Relaxed structures from a DFT study of Al(CH3)F2 adsorbed on W(110)

They can include metastable forms and reference structures, such as a clean host or a free molecule. Learned potentials proposed many of the starting structures, and made any amorphous part.

A slab (AlCF2H3W64), relaxed in rev-vdW-DF2 with the first 32 atoms held:
71
Lattice="10.9878 0 0 -3.6626 10.3594 0 0 0 25" pbc="T T F"
W 0 0 6
W 2.747 0 6
W 5.494 0 6
W 8.241 0 6
W -0.916 2.59 6
W 1.831 2.59 6
W 4.578 2.59 6
W 7.325 2.59 6
W -1.831 5.18 6
W 0.916 5.18 6
W 3.663 5.18 6
W 6.41 5.18 6
W -2.747 7.769 6
W 0 7.769 6
W 2.747 7.769 6
W 5.494 7.769 6
W 0.916 1.295 8.243
W 3.663 1.295 8.243
W 6.41 1.295 8.243
W 9.156 1.295 8.243
W 0 3.885 8.243
W 2.747 3.885 8.243
W 5.494 3.885 8.243
W 8.241 3.885 8.243
W -0.916 6.475 8.243
W 1.831 6.475 8.243
W 4.578 6.475 8.243
W 7.325 6.475 8.243
W -1.831 9.064 8.243
W 0.916 9.064 8.243
W 3.663 9.064 8.243
W 6.41 9.064 8.243
W 5.482 0.01 10.493
W 8.237 0.001 10.489
W 10.985 0 10.489
W 1.844 2.586 10.502
W 4.561 2.592 10.501
W 7.324 2.592 10.488
W 10.071 2.591 10.486
W -1.827 5.18 10.485
W 0.927 5.171 10.492
W 3.668 5.18 10.492
W 6.422 5.191 10.465
W -2.744 7.774 10.49
W 0 7.766 10.482
W 2.748 7.772 10.485
W 5.492 7.771 10.491
W -0.917 10.354 10.483
W 0.891 1.275 12.633
W -0.018 3.875 12.645
W 5.519 3.91 12.648
W 1.831 6.493 12.64
W 7.318 6.457 12.649
W -1.841 9.048 12.644
W 0.913 9.05 12.639
W 3.658 1.26 12.737
W 6.428 1.312 12.654
W 9.151 1.291 12.658
W 2.736 3.921 12.743
W 8.24 3.879 12.661
W -0.915 6.466 12.654
W 4.581 6.488 12.661
W 3.66 9.072 12.66
W 6.404 9.058 12.662
F 3.728 1.385 14.91
F 2.725 3.835 14.937
Al 4.347 3.071 15.031
C 5.294 3.418 16.699
H 6.212 2.815 16.761
H 5.578 4.478 16.777
H 4.651 3.165 17.557

A slab (AlCF2H3W64), relaxed in rev-vdW-DF2 with the first 32 atoms held:
71
Lattice="10.9878 0 0 -3.6626 10.3594 0 0 0 25" pbc="T T F"
W 0 0 6
W 2.747 0 6
W 5.494 0 6
W 8.241 0 6
W -0.916 2.59 6
W 1.831 2.59 6
W 4.578 2.59 6
W 7.325 2.59 6
W -1.831 5.18 6
W 0.916 5.18 6
W 3.663 5.18 6
W 6.41 5.18 6
W -2.747 7.769 6
W 0 7.769 6
W 2.747 7.769 6
W 5.494 7.769 6
W 0.916 1.295 8.243
W 3.663 1.295 8.243
W 6.41 1.295 8.243
W 9.156 1.295 8.243
W 0 3.885 8.243
W 2.747 3.885 8.243
W 5.494 3.885 8.243
W 8.241 3.885 8.243
W -0.916 6.475 8.243
W 1.831 6.475 8.243
W 4.578 6.475 8.243
W 7.325 6.475 8.243
W -1.831 9.064 8.243
W 0.916 9.064 8.243
W 3.663 9.064 8.243
W 6.41 9.064 8.243
W 2.741 0.004 10.504
W 5.484 0.009 10.496
W 8.241 0 10.482
W -0.915 2.59 10.483
W 1.846 2.592 10.482
W 4.579 2.59 10.488
W 7.328 2.589 10.491
W -1.83 5.177 10.491
W 0.916 5.18 10.482
W 3.664 5.184 10.487
W 6.411 5.179 10.492
W -2.746 7.769 10.488
W -0.012 7.776 10.496
W 2.745 7.771 10.481
W 5.49 7.766 10.487
W 7.328 10.345 10.482
W 0.914 1.296 12.64
W 6.429 1.306 12.643
W 2.743 3.89 12.642
W -0.92 6.452 12.643
W 0.944 9.044 12.621
W 6.404 9.066 12.642
W 9.168 1.296 12.657
W 0.003 3.873 12.657
W 5.502 3.891 12.653
W 8.244 3.883 12.661
W 1.83 6.469 12.653
W 4.575 6.477 12.653
W 7.322 6.464 12.653
W 3.667 9.068 12.653
W 3.67 1.307 12.758
W -1.84 9.053 12.758
F 3.709 1.025 14.949
F -1.56 9.109 14.949
Al 1.986 0.537 15.069
C 1.157 1.121 16.733
H 0.127 0.742 16.812
H 1.122 2.218 16.792
H 1.731 0.745 17.595

A slab (AlCF2H3W64), relaxed in rev-vdW-DF2 with the first 32 atoms held:
71
Lattice="10.9878 0 0 -3.6626 10.3594 0 0 0 25" pbc="T T F"
W 0 0 6
W 2.747 0 6
W 5.494 0 6
W 8.241 0 6
W -0.916 2.59 6
W 1.831 2.59 6
W 4.578 2.59 6
W 7.325 2.59 6
W -1.831 5.18 6
W 0.916 5.18 6
W 3.663 5.18 6
W 6.41 5.18 6
W -2.747 7.769 6
W 0 7.769 6
W 2.747 7.769 6
W 5.494 7.769 6
W 0.916 1.295 8.243
W 3.663 1.295 8.243
W 6.41 1.295 8.243
W 9.156 1.295 8.243
W 0 3.885 8.243
W 2.747 3.885 8.243
W 5.494 3.885 8.243
W 8.241 3.885 8.243
W -0.916 6.475 8.243
W 1.831 6.475 8.243
W 4.578 6.475 8.243
W 7.325 6.475 8.243
W -1.831 9.064 8.243
W 0.916 9.064 8.243
W 3.663 9.064 8.243
W 6.41 9.064 8.243
W 0.002 0 10.488
W 2.753 0.016 10.465
W -0.914 2.589 10.486
W 1.83 2.594 10.485
W 4.581 2.594 10.49
W 7.326 2.588 10.489
W 0.903 5.188 10.492
W 3.659 5.178 10.482
W 6.404 5.177 10.483
W 9.148 5.191 10.502
W -2.74 7.754 10.501
W -0.001 7.775 10.492
W 2.748 7.771 10.485
W 5.507 7.762 10.493
W 1.833 10.358 10.491
W 4.581 10.356 10.489
W 3.648 1.283 12.649
W -0.003 3.865 12.645
W 5.481 3.87 12.644
W 8.23 3.855 12.633
W 1.849 6.481 12.64
W 4.565 6.467 12.639
W -1.816 9.097 12.649
W 0.91 1.292 12.661
W 6.405 1.287 12.662
W 9.154 1.289 12.658
W 2.739 3.882 12.654
W -0.878 6.476 12.744
W 7.293 6.458 12.737
W 0.928 9.072 12.661
W 3.67 9.065 12.66
W 6.419 9.088 12.654
F -0.957 6.44 14.938
F 7.387 6.563 14.909
Al -2.221 7.712 15.031
C -2.213 8.718 16.7
H -3.113 9.344 16.784
H -1.334 9.377 16.76
H -2.188 8.025 17.556

A slab (AlCF2H3W64), relaxed in rev-vdW-DF2 with the first 32 atoms held:
71
Lattice="10.9878 0 0 -3.6626 10.3594 0 0 0 25" pbc="T T F"
W 0 0 6
W 2.747 0 6
W 5.494 0 6
W 8.241 0 6
W -0.916 2.59 6
W 1.831 2.59 6
W 4.578 2.59 6
W 7.325 2.59 6
W -1.831 5.18 6
W 0.916 5.18 6
W 3.663 5.18 6
W 6.41 5.18 6
W -2.747 7.769 6
W 0 7.769 6
W 2.747 7.769 6
W 5.494 7.769 6
W 0.916 1.295 8.243
W 3.663 1.295 8.243
W 6.41 1.295 8.243
W 9.156 1.295 8.243
W 0 3.885 8.243
W 2.747 3.885 8.243
W 5.494 3.885 8.243
W 8.241 3.885 8.243
W -0.916 6.475 8.243
W 1.831 6.475 8.243
W 4.578 6.475 8.243
W 7.325 6.475 8.243
W -1.831 9.064 8.243
W 0.916 9.064 8.243
W 3.663 9.064 8.243
W 6.41 9.064 8.243
W 5.483 0.01 10.493
W 8.236 0.002 10.489
W 10.985 0 10.488
W 1.847 2.584 10.504
W 4.556 2.595 10.505
W 7.323 2.592 10.489
W 10.071 2.591 10.485
W -1.827 5.18 10.483
W 0.933 5.167 10.495
W 3.671 5.182 10.491
W 6.424 5.192 10.463
W -2.744 7.774 10.49
W -0.001 7.765 10.48
W 2.748 7.772 10.484
W 5.492 7.772 10.49
W -0.918 10.353 10.481
W 0.894 1.275 12.633
W -0.024 3.873 12.636
W 5.521 3.912 12.64
W 1.834 6.495 12.635
W 7.318 6.458 12.646
W -1.84 9.046 12.643
W 0.914 9.044 12.637
W 3.644 1.255 12.728
W 6.43 1.314 12.655
W 9.151 1.291 12.657
W 8.239 3.88 12.664
W -0.915 6.465 12.652
W 4.578 6.489 12.659
W 3.66 9.074 12.659
W 6.405 9.06 12.662
W 2.75 3.916 12.811
H 1.624 4.489 14.791
F 3.811 1.318 14.903
Al 4.318 3.039 14.938
C 2.479 3.937 15.238
H 2.02 3.106 15.799
H 2.916 4.67 15.938
F 5.184 3.295 16.34

A slab (AlCF2H3W64), relaxed in rev-vdW-DF2 with the first 32 atoms held:
71
Lattice="10.9878 0 0 -3.6626 10.3594 0 0 0 25" pbc="T T F"
W 0 0 6
W 2.747 0 6
W 5.494 0 6
W 8.241 0 6
W -0.916 2.59 6
W 1.831 2.59 6
W 4.578 2.59 6
W 7.325 2.59 6
W -1.831 5.18 6
W 0.916 5.18 6
W 3.663 5.18 6
W 6.41 5.18 6
W -2.747 7.769 6
W 0 7.769 6
W 2.747 7.769 6
W 5.494 7.769 6
W 0.916 1.295 8.243
W 3.663 1.295 8.243
W 6.41 1.295 8.243
W 9.156 1.295 8.243
W 0 3.885 8.243
W 2.747 3.885 8.243
W 5.494 3.885 8.243
W 8.241 3.885 8.243
W -0.916 6.475 8.243
W 1.831 6.475 8.243
W 4.578 6.475 8.243
W 7.325 6.475 8.243
W -1.831 9.064 8.243
W 0.916 9.064 8.243
W 3.663 9.064 8.243
W 6.41 9.064 8.243
W 8.237 0.011 10.492
W 10.983 0.001 10.485
W -0.914 2.591 10.495
W 1.831 2.592 10.489
W 4.587 2.582 10.486
W 7.328 2.589 10.496
W -1.827 5.178 10.493
W 0.925 5.166 10.493
W 3.656 5.18 10.492
W 6.419 5.191 10.464
W -2.747 7.771 10.485
W 0.008 7.762 10.495
W 2.746 7.769 10.496
W 5.491 7.778 10.488
W -0.925 10.347 10.461
W 1.84 10.356 10.502
W 3.622 1.255 12.622
W 5.523 3.923 12.628
W 7.327 6.465 12.645
W -1.828 9.066 12.64
W 0.907 1.3 12.655
W 9.162 1.286 12.651
W 0.02 3.901 12.661
W 2.772 3.897 12.702
W 8.261 3.883 12.663
W 4.616 6.449 12.654
W -0.924 6.48 12.655
W 1.859 6.471 12.702
W 3.664 9.025 12.686
W 0.881 9.077 12.675
W 6.393 9.051 12.658
W 6.433 1.288 12.751
C 2.13 8.232 14.379
Al 4.754 2.431 14.813
H 2.074 7.197 14.826
H 3.1 8.648 14.791
H 1.333 8.814 14.918
F 6.194 1.381 14.984
F 4.232 2.838 16.338
